Relaxed structures from a DFT study of an O vacancy holding one H in amorphous Ga2O3

They can include metastable forms and reference structures, such as a clean host or a free molecule. Learned potentials proposed many of the starting structures, and made any amorphous part.

A periodic cell (Ga72HO107, charge +1), relaxed in r2SCAN:
180
Lattice="12.8758 0 0 0 12.8758 0 0 0 12.8758" pbc="T T T"
O 0.051 3.059 0.068
Ga 1.092 7.611 0.11
Ga 10.978 9.469 0.124
O 1.7 0.758 0.161
O 2.978 3.467 0.189
O 2.534 8.867 0.218
O 7.881 6.19 0.283
O 1.173 11.027 0.36
Ga 11.312 2.192 0.707
Ga 3.857 7.792 0.786
O 12.523 8.624 0.792
Ga 1.535 2.421 0.892
O 2.579 6.459 0.862
O 8.254 12.09 0.915
O 11.987 0.441 1.04
Ga 4.747 3.11 0.957
O 4.645 1.221 1.137
Ga 6.933 10.772 1.106
O 10.75 4.336 1.223
Ga 6.713 7.385 1.163
O 6.338 4.082 1.281
O 9.497 2.065 1.428
O 7.563 9.033 1.377
Ga 12.21 5.425 1.519
O 10.396 9.429 1.912
Ga 8.8 0.503 2.127
O 4.8 8.628 2.142
Ga 1.289 10.619 2.139
Ga 2.644 5.161 2.169
O 5.573 11.422 2.16
O 3.847 3.74 2.545
O 0.807 4.827 2.498
Ga 5.45 0.352 2.584
O 11.712 2.33 2.646
O 11.404 6.724 2.569
Ga 11.92 8.496 2.611
O 6.284 6.469 2.747
O 7.123 1.136 2.774
O 1.546 2.308 2.755
Ga 8.831 9.232 2.822
O 2.832 11.255 2.75
Ga 11.919 0.263 2.906
Ga 6.973 4.745 2.851
Ga 9.973 3.23 2.967
O 0.942 8.896 2.982
O 8.792 4.748 3.062
Ga 4.295 10.318 3.125
O 12.819 11.453 3.197
O 10.104 12.776 3.31
Ga 0.09 3.366 3.536
O 3.373 6.304 3.473
O 8.851 7.534 3.63
O 8.011 10.646 3.585
Ga 10.079 6.009 3.683
Ga 4.902 7.414 3.712
Ga 3.145 2.455 3.795
O 4.379 0.998 3.96
O 11.17 4.392 4.048
O 6.373 3.654 4.245
O 9.179 2.18 4.387
O 3.733 8.861 4.428
O 11.387 9.103 4.386
Ga 7.337 2.006 4.476
Ga 1.944 8.46 4.476
O 12.137 0.896 4.71
O 6.183 8.366 4.728
Ga 12.551 10.483 4.796
O 4.693 11.206 4.853
Ga 10.249 0.712 5.079
Ga 7.686 7.398 5.092
O 2.193 1.377 5.181
O 3.086 3.81 5.231
Ga 3.162 5.644 5.242
Ga 7.771 11.411 5.192
O 6.925 0.277 5.251
O 0.388 3.829 5.309
Ga 3.598 12.749 5.336
O 10.705 6.451 5.428
O 1.756 6.902 5.435
O 4.981 6.065 5.607
O 1.1 9.594 5.67
Ga 10.526 8.246 5.805
Ga 5.2 9.656 5.765
Ga 6.19 4.515 5.941
Ga 11.811 4.927 5.852
O 7.738 5.65 5.861
Ga 0.534 0.207 5.96
O 9.31 12.094 5.992
O 12.048 11.647 6.11
O 2.09 11.978 6.122
Ga 1.665 2.842 6.196
O 8.718 8.465 6.189
O 6.918 2.667 6.513
O 6.819 10.434 6.489
Ga 6.307 0.822 6.883
O 10.093 1.515 6.891
O 4.537 0.433 7.038
O 0.366 1.619 7.194
O 12.791 5.948 7.245
O 4.536 8.644 7.169
Ga 1.894 10.378 7.222
Ga 1.356 7.061 7.264
O 11.246 9.086 7.251
O 11.044 4.11 7.407
O 2.989 6.079 7.505
Ga 4.993 6.842 7.523
O 5.263 4.761 7.735
Ga 8.252 5.993 7.688
Ga 7.513 9.098 7.656
Ga 9.304 12.842 7.693
O 6.88 7.273 7.768
Ga 11.687 10.833 7.818
Ga 8.29 2.642 7.927
O 2.368 3.114 7.879
O 7.674 0.755 8.126
Ga 11.261 2.383 8.079
O 1.442 8.63 8.217
O 3.485 10.755 8.228
O 0.574 11.281 8.181
Ga 3.402 4.514 8.329
O 9.853 6.556 8.306
O 7.764 4.362 8.482
Ga 11.496 5.599 8.575
Ga 3.886 12.527 8.62
O 10.601 12.1 8.701
Ga 10.525 8.425 8.895
O 8.889 9.198 8.885
Ga 1.288 1.97 8.953
Ga 4.553 9.286 9.006
O 2.257 0.365 9.221
O 9.581 2.375 9.22
O 6.397 9.832 9.159
Ga 6.038 4.281 9.428
O 4.705 7.375 9.429
O 12.371 2.153 9.494
H 6.092 2.574 9.5
O 11.88 7.331 9.493
O 11.662 9.923 9.646
Ga 0.433 8.933 9.821
Ga 1.023 11.97 9.796
O 5.261 12.608 9.874
O 4.095 4.267 9.98
O 12.252 4.869 10.171
Ga 7.87 9.694 10.391
O 1.592 2.997 10.536
O 1.504 10.37 10.546
Ga 10.772 11.738 10.644
O 8.909 11.134 10.722
O 6.488 5.431 10.794
O 4.192 9.699 10.811
Ga 5.742 1.56 10.908
Ga 5.798 7.159 10.874
O 12.61 12.661 10.851
Ga 9.21 2.039 11.021
Ga 12.632 3.231 11.033
O 7.429 8.027 11.075
Ga 5.188 11.211 11.104
O 3.913 1.438 11.239
Ga 3.267 3.206 11.246
Ga 12.141 6.451 11.171
O 0.757 7.71 11.164
O 7.433 1.062 11.328
O 9.908 0.405 11.538
O 10.266 6.026 11.611
O 10.825 2.881 11.777
O 8.432 3.634 11.849
O 9.896 8.677 11.809
Ga 8.275 12.372 11.92
O 5.517 3.182 12.022
Ga 8.88 7.215 11.954
Ga 2.585 10.318 12.012
O 6.706 10.956 12.092
O 11.326 11.093 12.345
Ga 9.963 4.435 12.438
Ga 6.897 4.472 12.397
O 3.862 11.638 12.384
O 5.338 7.261 12.72
Ga 12.822 12.264 12.67
Ga 3.442 0.464 12.775
O 0.004 6.033 12.845

A periodic cell (Ga72HO107, charge +1), relaxed in HSE06:
180
Lattice="12.8758 0 0 0 12.8758 0 0 0 12.8758" pbc="T T T"
O 0.053 3.059 0.048
Ga 1.087 7.617 0.101
Ga 10.992 9.465 0.143
O 1.705 0.77 0.162
O 2.978 3.463 0.17
O 2.533 8.865 0.19
O 7.886 6.2 0.285
O 1.169 11.036 0.358
Ga 11.328 2.207 0.723
Ga 3.852 7.808 0.786
O 12.544 8.641 0.816
Ga 1.533 2.429 0.885
Ga 4.746 3.116 0.94
O 2.579 6.474 0.871
O 8.259 12.092 0.915
O 11.997 0.45 1.039
O 4.653 1.229 1.127
Ga 6.934 10.781 1.113
O 10.767 4.326 1.208
Ga 6.723 7.388 1.163
O 6.333 4.09 1.288
O 9.517 2.066 1.441
O 7.555 9.04 1.386
Ga 12.211 5.426 1.517
O 10.395 9.408 1.921
Ga 8.819 0.499 2.117
O 4.785 8.641 2.145
Ga 1.28 10.601 2.131
Ga 2.646 5.175 2.173
O 5.577 11.43 2.166
O 3.842 3.746 2.522
O 0.81 4.834 2.491
Ga 5.461 0.36 2.569
O 11.403 6.718 2.567
Ga 11.924 8.486 2.623
O 1.557 2.329 2.743
O 11.726 2.335 2.654
O 6.287 6.469 2.74
O 2.823 11.236 2.732
O 7.141 1.127 2.762
Ga 8.829 9.225 2.825
Ga 11.929 0.244 2.897
Ga 6.981 4.744 2.855
Ga 9.988 3.222 2.985
O 0.946 8.888 2.999
O 8.802 4.74 3.061
Ga 4.292 10.331 3.128
O 12.81 11.426 3.187
O 10.117 12.782 3.305
Ga 0.106 3.371 3.532
O 3.395 6.304 3.474
O 8.845 7.527 3.636
O 8.018 10.64 3.59
Ga 10.083 6.005 3.683
Ga 4.906 7.431 3.69
Ga 3.158 2.457 3.78
O 4.396 1 3.939
O 11.176 4.394 4.046
O 6.411 3.647 4.263
Ga 7.358 1.996 4.447
O 9.195 2.169 4.401
O 3.739 8.864 4.429
O 11.394 9.091 4.391
Ga 1.954 8.464 4.487
O 12.168 0.862 4.69
O 6.176 8.342 4.738
Ga 12.554 10.47 4.794
O 4.686 11.204 4.852
Ga 10.283 0.699 5.081
Ga 7.686 7.386 5.1
O 6.925 0.303 5.249
O 2.24 1.38 5.154
O 3.08 3.82 5.209
Ga 3.178 5.645 5.234
Ga 7.769 11.421 5.185
O 0.387 3.811 5.308
Ga 3.597 12.759 5.326
O 10.713 6.446 5.42
O 1.787 6.905 5.445
O 4.984 6.039 5.635
O 1.106 9.595 5.671
Ga 11.819 4.921 5.849
Ga 10.527 8.235 5.804
Ga 5.198 9.649 5.758
O 7.734 5.647 5.885
Ga 0.534 0.184 5.964
Ga 6.19 4.514 5.96
O 9.295 12.109 5.98
O 12.047 11.631 6.106
O 2.088 11.975 6.103
Ga 1.684 2.825 6.181
O 8.722 8.456 6.182
O 6.822 10.427 6.466
O 6.866 2.698 6.578
Ga 6.291 0.84 6.87
O 10.208 1.444 6.886
O 4.534 0.424 7.033
O 0.449 1.597 7.169
O 12.794 5.953 7.235
O 4.547 8.649 7.173
O 11.24 9.084 7.246
Ga 1.886 10.386 7.222
Ga 1.363 7.061 7.268
O 11.042 4.129 7.407
O 2.989 6.101 7.544
Ga 4.991 6.847 7.538
Ga 7.518 9.1 7.636
Ga 8.244 6.006 7.705
Ga 9.314 12.864 7.676
O 5.248 4.786 7.775
O 6.879 7.286 7.76
Ga 11.676 10.829 7.817
O 2.373 3.13 7.868
Ga 8.137 2.67 8.043
O 7.668 0.76 8.103
Ga 11.182 2.423 8.105
O 1.425 8.633 8.211
O 3.479 10.757 8.22
O 0.562 11.289 8.174
Ga 3.391 4.526 8.338
O 9.853 6.557 8.301
O 7.726 4.411 8.55
Ga 11.504 5.611 8.567
Ga 3.877 12.526 8.616
O 10.547 12.045 8.706
Ga 1.279 1.962 8.911
Ga 10.531 8.42 8.885
O 8.891 9.184 8.87
Ga 4.564 9.299 9.002
O 6.408 9.839 9.141
O 2.251 0.361 9.225
O 9.526 2.382 9.211
O 4.73 7.396 9.444
O 12.354 2.16 9.451
H 6.1 2.595 9.498
Ga 5.989 4.324 9.477
O 11.875 7.322 9.489
O 11.666 9.912 9.639
Ga 0.434 8.934 9.818
Ga 1.013 11.971 9.79
O 5.244 12.617 9.874
O 4.065 4.264 9.999
O 12.246 4.866 10.168
Ga 7.867 9.68 10.355
O 1.568 2.97 10.508
O 1.501 10.375 10.539
Ga 10.758 11.712 10.645
O 6.455 5.447 10.847
O 4.198 9.724 10.797
O 8.911 11.077 10.779
O 12.596 12.645 10.846
Ga 5.742 1.574 10.921
Ga 5.805 7.184 10.898
Ga 9.201 2.022 11.033
Ga 12.621 3.218 11.009
O 7.448 8.034 11.086
Ga 5.175 11.234 11.112
O 3.92 1.448 11.247
Ga 3.225 3.188 11.233
Ga 12.127 6.449 11.167
O 0.735 7.713 11.163
O 7.431 1.05 11.309
O 9.884 0.381 11.508
O 10.255 5.995 11.591
O 10.824 2.856 11.77
O 9.967 8.618 11.826
O 8.438 3.622 11.862
Ga 8.256 12.355 11.918
O 5.548 3.174 12.028
Ga 8.897 7.206 11.957
Ga 2.574 10.33 12.007
O 6.68 11.001 12.114
Ga 9.978 4.415 12.428
Ga 6.913 4.469 12.416
O 11.322 11.086 12.35
O 3.842 11.65 12.377
O 5.343 7.301 12.732
Ga 12.807 12.258 12.665
Ga 3.439 0.473 12.778
O 12.863 6.054 12.847

A periodic cell (Ga72HO107, net moment 1 μB), relaxed in r2SCAN:
180
Lattice="12.8758 0 0 0 12.8758 0 0 0 12.8758" pbc="T T T"
O 1.823 0.83 0.048
O 12.808 6.098 0.001
O 12.866 3.047 0.103
Ga 1.058 7.666 0.136
Ga 10.929 9.513 0.145
O 7.809 6.249 0.337
O 2.508 8.962 0.291
O 2.737 3.658 0.408
O 1.159 11.1 0.379
Ga 11.252 2.203 0.702
O 2.512 6.514 0.798
Ga 3.814 7.806 0.76
O 12.499 8.711 0.807
Ga 1.48 2.379 0.913
O 8.19 12.167 0.873
O 12.046 0.486 1.043
O 4.724 1.299 1.131
Ga 6.922 10.806 1.071
Ga 4.899 3.184 1.178
O 10.702 4.358 1.242
Ga 6.62 7.463 1.212
O 6.684 3.786 1.385
O 7.548 9.08 1.397
O 9.473 2.069 1.452
Ga 12.187 5.414 1.538
Ga 2.621 5.022 1.928
O 10.357 9.463 1.933
Ga 8.77 0.511 2.149
O 4.842 8.558 2.123
Ga 1.275 10.585 2.132
O 5.529 11.406 2.107
O 0.792 4.802 2.478
Ga 5.427 0.331 2.569
O 11.404 6.742 2.582
Ga 11.885 8.52 2.62
O 11.688 2.342 2.657
O 3.903 3.703 2.657
O 6.256 6.393 2.724
O 1.511 2.267 2.789
O 2.819 11.164 2.785
Ga 11.922 0.27 2.904
O 7.11 1.045 2.884
Ga 7.041 4.716 2.889
Ga 8.796 9.283 2.864
Ga 9.974 3.24 2.995
O 0.91 8.867 2.99
Ga 4.308 10.245 3.102
O 8.842 4.775 3.16
O 12.815 11.444 3.194
O 3.329 6.22 3.332
O 10.108 12.771 3.289
Ga 0.081 3.373 3.553
O 8.857 7.568 3.644
O 7.978 10.699 3.63
Ga 10.108 6.037 3.721
Ga 4.876 7.301 3.731
Ga 3.107 2.401 3.823
O 4.301 0.913 3.929
O 11.211 4.402 4.078
O 6.385 3.642 4.275
O 9.17 2.166 4.392
O 3.722 8.777 4.391
O 11.361 9.126 4.395
Ga 1.93 8.403 4.462
Ga 7.323 1.982 4.561
O 12.129 0.886 4.707
O 6.177 8.332 4.689
Ga 12.558 10.48 4.8
O 4.714 11.128 4.812
Ga 10.246 0.712 5.069
Ga 3.144 5.552 5.075
Ga 7.691 7.41 5.098
O 2.141 1.342 5.231
Ga 7.702 11.473 5.241
O 3.095 3.738 5.274
O 0.424 3.839 5.33
Ga 3.6 12.653 5.308
O 6.862 0.312 5.406
O 1.805 6.842 5.44
O 4.931 6.045 5.532
O 10.736 6.47 5.453
O 1.081 9.535 5.664
Ga 5.212 9.597 5.747
Ga 10.52 8.263 5.821
Ga 6.207 4.523 5.949
Ga 11.849 4.938 5.878
O 7.738 5.674 5.856
Ga 0.539 0.217 5.962
O 9.303 12.117 5.986
O 12.06 11.642 6.119
O 2.074 11.921 6.105
O 8.716 8.459 6.215
Ga 1.646 2.813 6.255
O 6.997 2.702 6.517
O 6.801 10.4 6.496
O 10.134 1.55 6.891
O 4.489 0.331 6.965
Ga 6.242 0.953 7.054
O 0.315 1.62 7.222
O 4.526 8.626 7.161
Ga 1.858 10.328 7.216
O 12.817 5.964 7.272
Ga 1.422 7.024 7.283
O 11.233 9.111 7.263
O 11.111 4.099 7.434
Ga 4.962 6.823 7.538
O 3.033 6.086 7.598
O 5.34 4.78 7.716
Ga 8.259 6.014 7.686
Ga 7.493 9.094 7.679
Ga 9.334 12.87 7.683
O 6.865 7.276 7.77
Ga 11.691 10.846 7.837
Ga 8.449 2.664 7.88
O 2.406 3.102 7.92
Ga 11.434 2.35 8.061
O 7.75 0.792 8.16
O 1.428 8.617 8.226
O 3.431 10.703 8.229
O 0.584 11.295 8.189
Ga 3.495 4.491 8.331
O 9.872 6.578 8.286
O 7.868 4.361 8.456
Ga 3.808 12.479 8.528
Ga 11.511 5.609 8.595
H 5.541 1.852 8.656
O 10.624 12.136 8.707
Ga 10.512 8.439 8.899
O 8.87 9.209 8.909
Ga 4.529 9.275 9.017
Ga 1.458 2.081 9.172
O 9.703 2.391 9.215
O 6.367 9.846 9.176
O 2.279 0.389 9.306
O 4.7 7.399 9.44
Ga 6.169 4.256 9.491
O 11.86 7.351 9.518
O 12.522 2.242 9.556
O 11.653 9.938 9.648
Ga 0.422 8.953 9.833
Ga 0.99 12.004 9.805
O 5.165 12.513 9.808
O 4.204 4.336 9.968
O 12.252 4.919 10.218
Ga 5.766 1.44 10.261
Ga 7.851 9.741 10.407
O 1.466 10.411 10.577
O 1.738 3.151 10.7
O 8.868 11.21 10.7
Ga 10.717 11.813 10.656
O 6.644 5.53 10.759
O 4.134 9.694 10.832
Ga 5.799 7.168 10.873
O 12.563 12.691 10.85
Ga 9.172 2.117 10.98
Ga 12.683 3.314 11.101
O 7.395 8.105 11.125
Ga 5.149 11.182 11.1
O 7.352 1.136 11.156
Ga 12.085 6.5 11.205
O 0.726 7.754 11.196
O 4.218 1.754 11.293
Ga 3.449 3.52 11.476
O 9.845 0.478 11.556
O 10.203 6.054 11.634
O 10.786 2.934 11.777
O 9.865 8.701 11.833
O 8.351 3.666 11.875
Ga 8.189 12.474 11.868
Ga 8.822 7.248 11.979
Ga 2.56 10.397 12.043
O 6.687 10.983 12.058
O 3.843 11.749 12.319
O 5.054 4.08 12.444
O 11.263 11.14 12.355
Ga 9.902 4.453 12.455
Ga 6.858 4.613 12.48
Ga 3.586 0.638 12.646
O 5.306 7.317 12.701
Ga 12.776 12.265 12.657

A periodic cell (Ga72HO107, net moment 1 μB), relaxed in HSE06:
180
Lattice="12.8758 0 0 0 12.8758 0 0 0 12.8758" pbc="T T T"
O 1.836 0.842 0.078
O 12.865 3.038 0.09
Ga 1.054 7.669 0.123
Ga 10.936 9.498 0.154
O 7.801 6.254 0.329
O 2.505 8.96 0.263
O 2.727 3.681 0.393
O 1.142 11.105 0.383
Ga 11.259 2.212 0.714
O 2.507 6.531 0.805
Ga 3.809 7.818 0.753
O 12.511 8.716 0.821
Ga 1.484 2.397 0.911
O 8.186 12.177 0.883
O 12.031 0.484 1.046
O 4.736 1.3 1.141
Ga 6.92 10.819 1.088
Ga 4.913 3.181 1.18
O 10.713 4.353 1.23
Ga 6.621 7.467 1.205
O 6.681 3.805 1.391
O 7.537 9.088 1.405
O 9.484 2.077 1.469
Ga 12.185 5.42 1.53
Ga 2.622 5.026 1.913
O 10.361 9.449 1.937
O 4.832 8.564 2.117
Ga 1.263 10.588 2.136
O 5.537 11.413 2.136
Ga 8.769 0.522 2.15
O 0.792 4.807 2.462
Ga 5.432 0.339 2.584
O 3.896 3.698 2.638
O 11.408 6.741 2.58
Ga 11.891 8.515 2.627
O 11.697 2.343 2.664
O 6.267 6.403 2.721
O 1.516 2.29 2.786
O 2.817 11.154 2.761
Ga 11.914 0.265 2.906
O 7.113 1.056 2.891
Ga 7.051 4.726 2.893
Ga 8.798 9.276 2.858
Ga 9.984 3.239 3.006
O 0.909 8.876 3.005
Ga 4.302 10.252 3.109
O 8.852 4.775 3.156
O 12.81 11.443 3.2
O 3.35 6.214 3.322
O 10.102 12.786 3.292
Ga 0.088 3.386 3.544
O 8.861 7.568 3.646
O 7.996 10.688 3.638
Ga 10.115 6.036 3.717
Ga 4.878 7.313 3.712
Ga 3.106 2.406 3.819
O 4.296 0.915 3.933
O 11.216 4.405 4.073
O 6.405 3.653 4.285
O 9.177 2.171 4.405
O 3.725 8.778 4.381
O 11.372 9.123 4.398
Ga 1.936 8.412 4.47
Ga 7.333 1.99 4.565
O 12.128 0.867 4.706
O 6.172 8.325 4.689
Ga 12.561 10.479 4.805
O 4.689 11.125 4.825
Ga 10.253 0.716 5.074
Ga 3.159 5.557 5.059
Ga 7.688 7.41 5.091
O 2.147 1.35 5.23
Ga 7.719 11.473 5.238
O 3.085 3.749 5.258
O 0.421 3.837 5.322
Ga 3.596 12.665 5.32
O 6.87 0.311 5.397
O 10.747 6.469 5.442
O 1.831 6.85 5.445
O 4.932 6.04 5.542
O 1.097 9.551 5.663
Ga 5.218 9.597 5.744
Ga 10.522 8.257 5.812
Ga 11.856 4.94 5.875
O 7.735 5.679 5.853
Ga 0.537 0.222 5.967
Ga 6.206 4.534 5.955
O 9.303 12.132 5.988
O 12.07 11.635 6.128
O 2.069 11.939 6.114
Ga 1.648 2.821 6.246
O 8.72 8.449 6.206
O 6.983 2.697 6.527
O 6.815 10.392 6.479
O 10.162 1.535 6.898
O 4.496 0.334 6.975
Ga 6.247 0.941 7.038
O 0.326 1.63 7.217
O 4.544 8.632 7.163
Ga 1.853 10.339 7.221
O 12.826 5.967 7.263
Ga 1.432 7.022 7.285
O 11.229 9.108 7.25
O 11.131 4.102 7.431
Ga 4.965 6.829 7.543
O 3.038 6.102 7.627
Ga 9.342 0.007 7.684
O 5.335 4.787 7.722
Ga 8.265 6.019 7.675
Ga 7.502 9.087 7.663
O 6.871 7.276 7.756
Ga 11.689 10.837 7.841
Ga 8.404 2.667 7.914
O 2.397 3.123 7.912
O 7.745 0.789 8.149
Ga 11.435 2.358 8.053
O 1.418 8.618 8.218
O 3.432 10.704 8.221
O 0.576 11.293 8.197
Ga 3.492 4.5 8.338
O 9.881 6.569 8.265
O 7.856 4.376 8.448
Ga 3.802 12.477 8.532
Ga 11.523 5.607 8.588
H 5.521 1.856 8.68
O 10.592 12.097 8.716
Ga 10.525 8.425 8.88
O 8.879 9.186 8.896
Ga 4.545 9.285 9.014
Ga 1.455 2.084 9.154
O 9.682 2.387 9.213
O 6.386 9.843 9.156
O 2.266 0.387 9.295
O 4.724 7.413 9.442
O 12.519 2.234 9.546
Ga 6.161 4.268 9.493
O 11.854 7.329 9.513
O 11.663 9.911 9.634
Ga 0.431 8.954 9.828
Ga 0.979 12.007 9.808
O 5.149 12.503 9.816
O 4.196 4.333 9.971
O 12.25 4.907 10.218
Ga 5.754 1.422 10.268
Ga 7.858 9.721 10.373
O 1.467 10.418 10.576
O 1.737 3.135 10.689
O 8.855 11.176 10.734
Ga 10.692 11.809 10.664
O 6.634 5.53 10.77
O 4.141 9.708 10.819
Ga 5.808 7.173 10.881
O 12.548 12.673 10.857
Ga 9.162 2.106 10.98
Ga 12.685 3.302 11.092
O 7.406 8.107 11.13
Ga 5.135 11.191 11.121
O 7.342 1.125 11.15
Ga 12.075 6.491 11.199
O 0.708 7.755 11.189
O 4.218 1.746 11.307
O 9.816 0.459 11.54
Ga 3.448 3.51 11.473
O 10.194 6.027 11.623
O 10.781 2.91 11.78
O 9.902 8.656 11.849
O 8.349 3.653 11.884
Ga 8.163 12.461 11.873
Ga 8.829 7.232 11.976
Ga 2.542 10.411 12.048
O 6.662 11.023 12.09
O 3.823 11.754 12.324
O 5.062 4.057 12.444
Ga 9.906 4.432 12.448
O 11.248 11.124 12.352
Ga 6.859 4.606 12.479
Ga 3.587 0.64 12.668
O 5.305 7.331 12.701
Ga 12.742 12.251 12.663
O 12.795 6.113 12.873

A periodic cell (Ga72HO107, charge -1), relaxed in r2SCAN:
180
Lattice="12.8758 0 0 0 12.8758 0 0 0 12.8758" pbc="T T T"
O 12.777 6.127 0.02
O 1.815 0.845 0.088
O 12.833 3.048 0.106
Ga 1.053 7.681 0.145
O 2.533 8.967 0.248
Ga 10.938 9.519 0.17
O 7.805 6.252 0.342
O 2.662 3.719 0.41
O 1.206 11.107 0.361
Ga 11.242 2.166 0.69
Ga 3.815 7.8 0.749
O 2.491 6.536 0.826
O 12.526 8.754 0.844
Ga 1.454 2.403 0.925
O 8.223 12.131 0.893
O 12.055 0.465 1.035
Ga 6.915 10.804 1.036
O 4.756 1.297 1.14
Ga 4.946 3.17 1.216
O 10.674 4.365 1.248
Ga 6.616 7.467 1.215
O 9.475 2.037 1.441
O 6.726 3.765 1.397
O 7.545 9.085 1.399
Ga 12.174 5.402 1.546
Ga 2.613 5.013 1.928
O 10.347 9.459 1.95
O 4.847 8.535 2.12
Ga 1.275 10.537 2.103
O 5.521 11.398 2.064
Ga 8.782 0.487 2.179
O 0.779 4.795 2.486
Ga 5.446 0.314 2.576
O 11.688 2.341 2.641
O 3.887 3.663 2.649
O 11.393 6.741 2.582
Ga 11.88 8.515 2.641
O 6.253 6.38 2.714
O 1.497 2.259 2.8
O 2.815 11.098 2.784
Ga 11.943 0.243 2.891
O 7.126 1.021 2.912
Ga 7.046 4.713 2.901
Ga 8.779 9.308 2.884
Ga 9.985 3.234 2.98
O 0.917 8.831 3.002
Ga 4.326 10.208 3.07
O 8.844 4.767 3.188
O 12.827 11.407 3.176
O 3.341 6.181 3.337
O 10.138 12.732 3.289
Ga 0.073 3.361 3.566
Ga 10.106 6.038 3.732
Ga 4.883 7.265 3.75
O 8.857 7.58 3.653
O 7.956 10.722 3.652
Ga 3.1 2.366 3.829
O 4.263 0.853 3.899
O 11.218 4.402 4.082
O 6.359 3.645 4.264
O 9.211 2.129 4.352
O 3.725 8.733 4.397
O 11.367 9.127 4.405
Ga 1.935 8.369 4.47
Ga 7.368 2.014 4.592
O 12.166 0.878 4.674
O 6.187 8.314 4.684
O 4.754 11.078 4.745
Ga 12.588 10.469 4.801
Ga 10.281 0.679 5.072
Ga 3.159 5.525 5.089
Ga 7.706 7.419 5.121
O 2.146 1.325 5.246
O 3.095 3.713 5.274
O 0.421 3.824 5.345
Ga 7.644 11.527 5.256
Ga 3.59 12.564 5.267
O 6.821 0.386 5.444
O 1.805 6.804 5.442
O 4.944 6.033 5.537
O 10.746 6.475 5.456
O 1.062 9.472 5.687
Ga 5.215 9.572 5.735
Ga 10.527 8.267 5.831
Ga 0.551 0.212 5.943
Ga 11.852 4.935 5.885
O 7.755 5.702 5.888
Ga 6.252 4.519 5.97
O 2.025 11.846 6.005
O 9.258 12.134 5.989
O 12.038 11.642 6.093
O 8.726 8.486 6.221
Ga 1.656 2.801 6.266
O 7.203 2.832 6.437
O 6.785 10.397 6.489
O 4.482 0.074 6.88
O 10.231 1.49 6.865
Ga 6.134 1.05 7.073
O 0.339 1.601 7.221
O 4.526 8.63 7.168
Ga 1.851 10.314 7.216
O 12.812 5.97 7.28
Ga 1.428 7.017 7.286
O 11.233 9.115 7.276
O 11.111 4.1 7.438
O 3.042 6.09 7.602
Ga 4.964 6.819 7.571
Ga 9.302 0.043 7.683
O 5.343 4.776 7.748
Ga 8.231 6.015 7.743
Ga 7.499 9.119 7.675
O 6.861 7.304 7.789
Ga 11.67 10.866 7.818
Ga 8.396 2.713 7.929
O 2.386 3.128 7.938
H 5.308 2.014 8.029
Ga 11.44 2.338 8.04
O 7.72 0.856 8.143
O 1.421 8.607 8.238
O 0.571 11.3 8.165
O 9.865 6.587 8.293
O 3.393 10.707 8.271
Ga 3.506 4.495 8.357
O 7.85 4.393 8.544
Ga 3.836 12.495 8.52
Ga 11.502 5.613 8.6
O 10.576 12.115 8.698
Ga 10.5 8.449 8.907
O 8.859 9.217 8.922
Ga 4.533 9.304 9.022
Ga 1.453 2.078 9.18
O 9.699 2.373 9.198
O 6.368 9.897 9.168
O 2.287 0.39 9.292
O 12.509 2.242 9.544
O 4.7 7.438 9.46
O 11.851 7.364 9.526
Ga 6.136 4.093 9.565
O 11.649 9.957 9.655
Ga 0.412 8.953 9.84
Ga 1.015 11.991 9.782
O 5.205 12.707 9.782
O 4.119 4.448 10.032
O 12.247 4.927 10.224
Ga 5.852 1.699 10.366
Ga 7.815 9.749 10.414
O 1.472 10.401 10.571
Ga 10.75 11.766 10.64
O 1.707 3.124 10.724
O 6.608 5.474 10.767
O 4.173 9.806 10.816
O 8.91 11.147 10.766
O 12.593 12.678 10.836
Ga 5.81 7.123 10.867
Ga 9.174 2.081 10.976
Ga 5.176 11.329 11.045
Ga 12.666 3.309 11.095
O 7.409 8.082 11.108
O 7.406 1.108 11.242
Ga 12.059 6.508 11.216
O 0.705 7.76 11.21
O 4.2 1.817 11.345
O 9.904 0.448 11.533
Ga 3.412 3.565 11.508
O 10.183 6.021 11.614
O 10.771 2.92 11.77
O 8.336 3.65 11.881
O 9.931 8.644 11.858
Ga 8.253 12.453 11.896
Ga 8.829 7.237 11.983
Ga 2.615 10.415 12.009
O 6.689 10.99 12.027
O 3.857 11.812 12.289
O 11.304 11.125 12.355
O 5.029 4.118 12.515
Ga 9.884 4.431 12.456
Ga 6.851 4.613 12.491
Ga 12.812 12.262 12.644
Ga 3.577 0.682 12.663
O 5.311 7.326 12.691
